Relaxed point defects in NbTiSi (Fmmm)

Each is one defect in a periodic cell, named by the atoms that it adds and removes. Nearby atoms may have rearranged, and its site needn't be the most stable one. Unless it was free, the lattice is the bulk crystal's, which may come from another functional.

One Ti vacancy (Nb16Si16Ti15), relaxed in r2SCAN:
47
Lattice="0 -8.6663 -5.0253 0 8.6663 -5.0253 8.7507 0 5.0253" pbc="T T T"
Ti 0 -1.408 -7.53
Nb 3.014 0.012 -7.542
Ti 0 1.4 -7.517
Si 2.178 -2.176 -6.277
Si 2.199 2.162 -6.28
Nb 3.054 -4.317 -5.025
Ti 0 -3.043 -5.025
Ti 4.368 -1.39 -5.025
Nb 1.368 0 -5.025
Nb 7.386 -0.02 -5.025
Ti 4.421 1.413 -5.025
Ti 0 2.912 -5.025
Nb 3.01 4.328 -5.025
Ti 0 5.734 -5.025
Si 2.115 -6.466 -3.786
Si 2.178 -2.176 -3.774
Si 6.554 -2.157 -3.77
Si 2.199 2.162 -3.77
Si 6.635 2.201 -3.786
Si 2.196 6.51 -3.77
Nb 7.382 -4.316 -2.556
Nb 1.369 4.35 -2.556
Ti 4.375 -5.761 -2.513
Nb 1.369 -4.316 -2.469
Ti 4.375 -2.933 -2.513
Ti 0 -1.408 -2.521
Nb 3.014 0.012 -2.509
Nb 5.737 0.012 -2.516
Ti 0 1.4 -2.534
Ti 4.375 2.905 -2.513
Nb 7.382 4.35 -2.469
Ti 4.375 5.733 -2.513
Si 2.196 -2.157 -1.255
Si 6.573 -2.176 -1.251
Si 6.551 2.162 -1.255
Si 6.554 6.51 -1.255
Si 6.635 -6.466 -1.239
Si 2.115 2.201 -1.239
Nb 5.697 -4.317 0
Ti 4.382 -1.39 0
Nb 1.365 -0.02 0
Nb 7.383 0 0
Ti 4.329 1.413 0
Nb 5.741 4.328 0
Si 6.573 -2.176 1.251
Si 6.551 2.162 1.255
Nb 5.737 0.012 2.516

One Nb vacancy (Nb15Si16Ti16), relaxed in r2SCAN:
47
Lattice="0 -8.6663 -5.0253 0 8.6663 -5.0253 8.7507 0 5.0253" pbc="T T T"
Nb 3.026 0 -7.517
Si 2.193 -2.186 -6.278
Si 2.193 2.186 -6.278
Nb 2.997 -4.396 -5.025
Ti 4.382 -1.395 -5.025
Nb 1.395 0 -5.025
Nb 7.522 0 -5.025
Ti 4.382 1.395 -5.025
Nb 2.997 4.396 -5.025
Si 2.136 -6.582 -3.786
Si 2.193 -2.186 -3.773
Si 6.583 -2.156 -3.779
Si 2.193 2.186 -3.773
Si 6.583 2.156 -3.779
Si 2.136 6.582 -3.786
Ti 4.361 -5.729 -2.527
Nb 1.389 -4.333 -2.513
Nb 7.383 -4.333 -2.513
Ti 4.361 -2.937 -2.498
Ti 8.738 -1.403 -2.473
Nb 3.026 0 -2.534
Nb 5.748 0 -2.545
Ti 8.738 1.403 -2.473
Ti 4.361 2.937 -2.498
Nb 1.389 4.333 -2.513
Nb 7.383 4.333 -2.513
Ti 4.361 5.729 -2.527
Si 6.556 -2.166 -1.259
Si 6.556 2.166 -1.259
Si 6.583 -6.51 -1.246
Si 2.136 -2.084 -1.239
Si 2.136 2.084 -1.239
Si 6.583 6.51 -1.246
Ti 8.738 -5.665 0
Nb 5.728 -4.339 0
Ti 8.75 -2.928 0
Ti 4.383 -1.402 0
Nb 7.39 0 0
Ti 4.383 1.402 0
Ti 8.75 2.928 0
Nb 5.728 4.339 0
Ti 8.738 5.665 0
Si 6.556 -2.166 1.259
Si 6.556 2.166 1.259
Ti 8.738 -1.403 2.473
Nb 5.748 0 2.545
Ti 8.738 1.403 2.473

One Si vacancy (Nb16Si15Ti16), relaxed in r2SCAN:
47
Lattice="0 -8.6663 -5.0253 0 8.6663 -5.0253 8.7507 0 5.0253" pbc="T T T"
Nb 2.98 0.045 -7.554
Ti 0.001 -1.386 -7.535
Ti 0.029 1.419 -7.525
Si 2.196 -2.167 -6.282
Si 2.188 2.167 -6.288
Ti 0.029 -5.752 -5.039
Nb 2.98 -4.378 -5.009
Ti 0.001 -2.947 -5.029
Ti 4.372 -1.392 -5.028
Nb 1.364 -0.005 -5.012
Nb 7.42 -0.001 -5.027
Ti 4.38 1.408 -5.007
Nb 3.011 4.338 -5.012
Ti 0.003 5.725 -5.028
Si 2.188 -2.182 -3.769
Si 6.563 -2.167 -3.771
Si 2.188 2.167 -3.769
Si 6.591 2.167 -3.769
Si 2.188 6.515 -3.769
Ti 4.346 -5.752 -2.499
Nb 1.396 -4.378 -2.529
Nb 7.384 -4.339 -2.517
Ti 4.374 -2.947 -2.509
Ti 0.003 -1.392 -2.51
Nb 3.011 -0.005 -2.526
Nb 5.742 0.005 -2.517
Ti 4.38 2.925 -2.531
Nb 1.364 4.338 -2.526
Nb 7.42 4.334 -2.512
Ti 4.372 5.725 -2.51
Si 6.563 -6.505 -1.256
Si 2.179 -2.167 -1.256
Si 6.563 -2.167 -1.256
Si 6.563 2.172 -1.256
Si 6.563 6.5 -1.256
Si 2.188 2.167 -1.25
Nb 5.742 -4.339 0.004
Ti 4.374 -1.386 -0.003
Nb 1.396 0.045 0.016
Nb 7.384 0.005 0.004
Ti 4.346 1.419 -0.013
Ti 8.746 2.925 0.019
Nb 5.706 4.334 -0.001
Si 6.563 -2.167 1.258
Si 6.535 2.167 1.256
Nb 5.706 -0.001 2.514
Ti 8.746 1.408 2.494
